Relaxed structures: Cmcm CaSO4(010) on P21/m Zn3Mo2O9(10-2)

2 cells of CaSO4(010) on 1 of Zn3Mo2O9(10-2), with [001] along [010]; the film is strained by +1.7% and −0.8% in the plane and +0.0% along its normal. The learned potential PET-MAD placed the film on the substrate, for up to three pairs of terminations. DFT then relaxed up to 6 Å on each side of the interface, with the rest of the substrate held and the rest of the film rigid, and the same atoms of each slab alone.

The interface (24 Ca, 20 Mo, 186 O, 24 S and 30 Zn atoms), relaxed in r2SCAN+rVV10:
284
Lattice="7.0909 0 0 0 13.7823 0 0 0 53.76" pbc="T T F"
O 1.777 5.531 7.159
O 0.218 9.21 7.207
O 3.32 9.203 7.21
Zn 5.314 9.259 7.643
Mo 1.769 9.637 8.004
O 1.773 11.38 8.213
Mo 1.773 4.695 8.623
O 5.312 10.93 8.591
O 0.215 3.723 8.732
O 3.33 3.72 8.741
O 5.321 7.656 8.731
O 1.771 0.929 8.843
Zn 5.32 3.902 9.195
Zn 0.089 1.559 9.322
Zn 3.451 1.567 9.322
Zn 1.773 12.884 9.426
O 1.767 8.939 9.622
O 3.891 13.198 9.641
O 6.745 13.189 9.639
O 5.318 2.025 9.655
Mo 5.315 12.167 9.842
O 1.77 5.912 9.897
O 5.317 5.36 10.413
Mo 5.319 7.129 10.399
Zn 1.772 7.539 10.964
O 3.887 7.732 11.248
O 1.774 11.95 11.192
O 6.75 7.731 11.251
O 0.32 1.89 11.406
O 3.226 1.894 11.407
O 5.315 11.388 11.419
Zn 5.317 2.002 11.634
Mo 1.772 2.423 12.283
O 1.769 4.172 12.335
O 5.318 3.554 12.81
Mo 1.773 11.228 12.783
O 5.318 0.515 12.868
O 1.773 7.424 12.937
O 0.341 10.195 13.004
O 3.205 10.195 13.004
Zn 5.318 10.486 13.143
Zn 0 8.042 13.387
Zn 3.545 8.042 13.387
Zn 1.773 5.599 13.632
O 3.886 5.89 13.77
O 6.75 5.89 13.77
O 5.318 8.661 13.837
O 1.773 1.787 13.907
Mo 5.318 4.857 13.991
O 1.773 12.531 13.964
O 5.318 11.921 14.467
Mo 5.318 13.684 14.514
Zn 1.773 0.28 15.148
O 1.773 4.674 15.338
O 3.886 0.472 15.401
O 6.751 0.472 15.401
O 0.34 8.337 15.529
O 3.205 8.337 15.529
O 5.318 4.136 15.593
Zn 5.318 8.53 15.782
Mo 1.773 8.908 16.417
O 1.773 10.671 16.464
Mo 1.773 3.953 16.939
O 5.318 7.023 17.024
O 5.318 10.061 16.967
O 1.773 0.149 17.093
O 0.341 2.92 17.16
O 3.205 2.92 17.16
Zn 5.318 3.211 17.299
Zn 0 0.767 17.543
Zn 3.545 0.767 17.543
Zn 1.773 12.107 17.788
O 3.886 12.397 17.926
O 6.75 12.397 17.926
O 5.318 1.386 17.993
O 1.773 5.256 18.12
O 1.773 8.295 18.063
Mo 5.318 11.364 18.147
O 5.318 4.646 18.623
Mo 5.318 6.409 18.67
Zn 1.773 6.787 19.304
O 1.773 11.181 19.494
O 3.886 6.98 19.557
O 6.751 6.98 19.557
O 0.34 1.062 19.686
O 3.205 1.062 19.686
O 5.318 10.643 19.749
Zn 5.318 1.255 19.939
Mo 1.773 1.633 20.573
O 1.773 3.396 20.62
O 5.318 2.786 21.123
Mo 1.773 10.46 21.096
O 1.773 6.656 21.25
O 5.318 13.53 21.18
O 0.341 9.427 21.317
O 3.205 9.427 21.317
Zn 5.318 9.718 21.455
Zn 0 7.275 21.7
Zn 3.545 7.275 21.7
Zn 1.773 4.832 21.944
O 3.886 5.122 22.083
O 6.75 5.122 22.083
O 5.318 7.894 22.15
O 1.773 1.02 22.219
Mo 5.321 4.087 22.306
O 1.757 11.757 22.282
O 5.34 11.133 22.793
Mo 5.325 12.896 22.806
O 1.629 3.559 23.399
Zn 1.756 13.305 23.459
O 3.867 13.465 23.638
O 0.483 7.886 23.747
O 6.749 13.493 23.689
O 5.301 3.363 23.894
O 3.287 7.632 24.096
Zn 5.389 7.907 24.128
Mo 1.812 8.318 24.82
O 1.968 10.062 24.877
Mo 1.675 3.244 25.118
O 5.842 6.256 25.14
O 1.79 13.371 25.429
O 3.063 2.191 25.461
O 5.521 9.271 25.526
O 0.232 2.361 25.65
Zn 3.646 0.088 25.676
Zn 5.165 2.559 25.708
Zn 7.019 0.137 25.753
O 1.703 4.862 25.819
O 4.032 11.729 26.08
O 5.302 0.729 26.215
Zn 1.928 11.537 26.171
O 6.947 11.744 26.188
O 1.421 7.792 26.488
Mo 5.482 10.763 26.48
O 4.484 4.184 26.592
Mo 5.116 5.821 26.696
Zn 0.957 6.035 27.109
O 3.951 7.032 27.082
O 6.389 5.635 27.998
O 2.263 10.38 28.04
O 5.491 10.439 28.183
O 2.26 3.259 28.278
O 2.245 12.758 28.256
O 2.295 5.697 28.501
Ca 2.663 8.049 28.993
S 2.267 11.496 29.038
O 0.004 1.053 29.246
Ca 2.351 1.108 29.23
S 2.361 4.386 29.206
O 4.673 1.095 29.323
O 4.93 7.898 29.448
O 0.271 8.031 29.375
O 1.084 11.405 29.913
O 3.458 11.425 29.908
O 3.63 4.369 29.959
S 5.907 1.065 30.121
O 1.236 4.343 30.164
S 6.169 7.96 30.227
Ca 6 4.568 30.328
Ca 5.846 11.331 30.324
O 5.961 2.248 31.035
O 5.913 13.648 31.014
O 6.232 6.764 31.128
O 6.118 9.137 31.151
O 2.517 6.744 31.285
O 2.528 9.128 31.27
O 2.383 13.625 31.333
O 2.426 2.218 31.363
S 2.409 1.022 32.229
Ca 2.443 4.506 32.222
S 2.508 7.937 32.157
Ca 2.366 11.353 32.161
O 0.082 4.489 32.507
O 4.798 4.503 32.462
O 0.029 11.407 32.468
O 4.741 11.379 32.491
O 1.31 7.958 33.029
O 1.22 1.034 33.104
O 3.601 1.001 33.098
O 3.683 7.94 33.056
Ca 5.956 1.048 33.318
Ca 6.032 7.942 33.333
S 5.974 4.497 33.365
S 5.943 11.388 33.362
O 5.963 3.305 34.238
O 5.952 5.687 34.238
O 5.963 10.196 34.238
O 5.952 12.578 34.238
O 2.426 3.304 34.397
O 2.401 5.687 34.395
O 2.426 10.196 34.397
O 2.401 12.578 34.395
Ca 2.412 1.049 35.255
S 2.413 4.497 35.272
Ca 2.412 7.941 35.255
S 2.413 11.388 35.272
O 0.059 1.025 35.581
O 4.765 1.075 35.582
O 0.059 7.916 35.581
O 4.765 7.966 35.582
O 1.22 4.521 36.143
O 3.605 4.473 36.144
O 1.22 11.413 36.143
O 3.605 11.364 36.144
S 5.958 1.05 36.453
Ca 5.958 4.496 36.469
S 5.958 7.941 36.453
Ca 5.958 11.387 36.469
O 5.952 2.242 37.329
O 5.963 6.751 37.329
O 5.952 9.133 37.329
O 5.963 13.642 37.329
O 2.401 2.241 37.485
O 2.426 6.75 37.488
O 2.401 9.132 37.485
O 2.426 13.641 37.488
Ca 2.412 4.495 38.346
Ca 2.412 11.386 38.346
S 2.413 1.051 38.362
S 2.413 7.942 38.362
O 0.059 4.471 38.672
O 4.765 4.521 38.672
O 0.059 11.362 38.672
O 4.765 11.412 38.672
O 3.605 1.027 39.235
O 1.22 1.076 39.233
O 3.605 7.918 39.235
O 1.22 7.967 39.233
S 5.958 4.496 39.544
S 5.958 11.387 39.544
Ca 5.958 1.05 39.56
Ca 5.958 7.941 39.56
O 5.963 3.305 40.42
O 5.952 5.687 40.419
O 5.963 10.196 40.42
O 5.952 12.578 40.419
O 2.426 3.304 40.578
O 2.401 5.687 40.576
O 2.426 10.196 40.578
O 2.401 12.578 40.576
S 2.413 4.496 41.445
S 2.413 11.387 41.445
Ca 2.413 1.05 41.492
Ca 2.413 7.941 41.492
O 0.059 1.05 41.753
O 4.769 1.049 41.756
O 0.059 7.941 41.753
O 4.769 7.94 41.756
O 1.224 4.487 42.329
O 3.599 4.508 42.331
O 1.224 11.378 42.329
O 3.599 11.399 42.331
S 5.96 1.049 42.631
S 5.96 7.94 42.631
Ca 5.957 4.495 42.7
Ca 5.957 11.386 42.7
O 5.961 2.235 43.514
O 5.958 6.754 43.513
O 5.961 9.126 43.514
O 5.958 13.645 43.513
O 2.418 2.231 43.771
O 2.411 6.751 43.782
O 2.418 9.123 43.771
O 2.411 13.642 43.782
Ca 2.41 4.49 44.42
Ca 2.41 11.381 44.42
S 2.415 1.049 44.689
S 2.415 7.94 44.689
O 0.069 4.498 44.878
O 4.753 4.491 44.877
O 0.069 11.389 44.878
O 4.753 11.382 44.877
O 1.207 1.059 45.524
O 3.622 1.052 45.526
O 3.622 7.943 45.526
O 1.207 7.95 45.524
Ca 5.96 1.047 45.693
Ca 5.96 7.938 45.693
S 5.957 4.493 45.779
S 5.957 11.385 45.779
O 5.959 3.266 46.583
O 5.955 5.718 46.587
O 5.959 10.157 46.583
O 5.955 12.61 46.587

The strained slab of Cmcm CaSO4(010) alone (24 Ca, 96 O and 24 S atoms), relaxed in r2SCAN+rVV10:
144
Lattice="7.0909 0 0 0 13.7823 0 0 0 32" pbc="T T F"
O 2.413 3.27 6.825
O 2.406 5.722 6.821
O 2.413 10.16 6.825
O 2.406 12.613 6.821
S 2.409 4.497 7.628
S 2.409 11.387 7.628
Ca 2.412 1.05 7.715
Ca 2.412 7.941 7.715
O 0.073 1.059 7.883
O 4.75 1.058 7.884
O 4.749 7.949 7.885
O 0.073 7.95 7.883
O 1.206 4.494 8.53
O 3.612 4.502 8.53
O 1.206 11.385 8.53
O 3.612 11.393 8.53
S 5.957 1.052 8.719
S 5.957 7.943 8.719
Ca 5.954 4.492 8.988
Ca 5.954 11.384 8.988
O 5.958 2.234 9.637
O 5.958 6.752 9.625
O 5.958 9.125 9.637
O 5.959 13.644 9.625
O 2.416 2.238 9.894
O 2.409 6.757 9.894
O 2.415 9.13 9.894
O 2.409 13.648 9.894
Ca 2.41 4.497 10.709
Ca 2.41 11.389 10.709
S 2.411 1.052 10.777
S 2.412 7.943 10.777
O 0.052 4.504 11.077
O 4.767 4.496 11.077
O 0.053 11.394 11.078
O 4.767 11.386 11.078
O 3.601 1.05 11.654
O 1.221 1.057 11.653
O 1.221 7.948 11.653
O 3.601 7.94 11.654
Ca 5.955 1.054 11.916
Ca 5.956 7.945 11.916
S 5.955 4.5 11.963
S 5.956 11.391 11.963
O 5.961 3.309 12.831
O 5.951 5.691 12.831
O 5.961 10.2 12.831
O 5.951 12.582 12.831
O 2.425 3.308 12.99
O 2.399 5.69 12.987
O 2.425 10.199 12.99
O 2.399 12.581 12.987
Ca 2.41 1.053 13.848
Ca 2.41 7.944 13.848
S 2.412 4.5 13.864
S 2.412 11.391 13.864
O 0.058 1.029 14.173
O 4.764 1.079 14.174
O 0.058 7.92 14.173
O 4.764 7.97 14.174
O 1.218 4.525 14.735
O 3.604 4.477 14.736
O 1.218 11.416 14.735
O 3.604 11.368 14.736
S 5.957 1.054 15.046
S 5.957 7.945 15.046
Ca 5.957 4.499 15.061
Ca 5.957 11.39 15.061
O 5.951 2.245 15.921
O 5.961 6.755 15.921
O 5.951 9.137 15.921
O 5.961 13.646 15.921
O 2.399 2.245 16.078
O 2.425 6.754 16.08
O 2.399 9.136 16.078
O 2.425 13.645 16.08
Ca 2.41 4.499 16.938
Ca 2.41 11.39 16.938
S 2.412 1.055 16.955
S 2.412 7.946 16.955
O 0.058 4.474 17.264
O 4.764 4.524 17.265
O 0.058 11.366 17.264
O 4.764 11.415 17.265
O 3.604 1.031 17.827
O 1.218 1.08 17.826
O 3.604 7.922 17.827
O 1.218 7.971 17.826
S 5.957 4.5 18.136
S 5.957 11.391 18.136
Ca 5.957 1.054 18.152
Ca 5.957 7.945 18.152
O 5.961 3.309 19.012
O 5.951 5.691 19.012
O 5.961 10.2 19.012
O 5.951 12.582 19.012
O 2.425 3.308 19.171
O 2.399 5.69 19.168
O 2.425 10.199 19.171
O 2.399 12.581 19.168
S 2.412 4.5 20.037
S 2.412 11.391 20.037
Ca 2.412 1.053 20.084
Ca 2.412 7.945 20.084
O 0.058 1.053 20.345
O 4.768 1.053 20.348
O 0.058 7.945 20.345
O 4.768 7.944 20.348
O 1.223 4.491 20.922
O 3.598 4.512 20.924
O 1.223 11.382 20.922
O 3.598 11.403 20.924
S 5.959 1.053 21.223
S 5.959 7.944 21.223
Ca 5.956 4.499 21.292
Ca 5.956 11.39 21.292
O 5.96 2.239 22.106
O 5.957 6.758 22.105
O 5.96 9.13 22.106
O 5.957 13.649 22.105
O 2.417 2.235 22.363
O 2.41 6.755 22.375
O 2.417 9.126 22.363
O 2.41 13.646 22.375
Ca 2.409 4.494 23.013
Ca 2.409 11.385 23.013
S 2.414 1.053 23.281
S 2.414 7.944 23.281
O 0.068 4.502 23.47
O 4.752 4.495 23.47
O 0.068 11.393 23.47
O 4.752 11.386 23.47
O 1.206 1.063 24.117
O 3.621 1.056 24.118
O 3.621 7.947 24.118
O 1.206 7.954 24.117
Ca 5.959 1.05 24.285
Ca 5.959 7.941 24.285
S 5.956 4.497 24.372
S 5.956 11.388 24.372
O 5.958 3.27 25.176
O 5.954 5.722 25.179
O 5.958 10.161 25.176
O 5.954 12.613 25.179
